Relaxed surfaces of Ti3C2Ga2 (P-3m1)

Miller indices refer to the conventional cell with roughly a = 3.1 Å, c = 11.7 Å. A slab's termination, or an adsorbate's site, needn't be the most stable one. Unless it was free, the lattice is the bulk crystal's, which may come from another functional.

A (0001) slab (2 C, 2 Ga and 3 Ti atoms), relaxed in r2SCAN:
7
Lattice="3.0752 0 0 -1.5376 2.6632 0 0 0 23.7974" pbc="T T F"
Ga 0 0 7.373
Ti 1.538 0.888 9.53
C 0 1.775 10.61
Ti 0 0 11.899
C 1.538 0.888 13.187
Ti 0 1.775 14.268
Ga 0 0 16.425
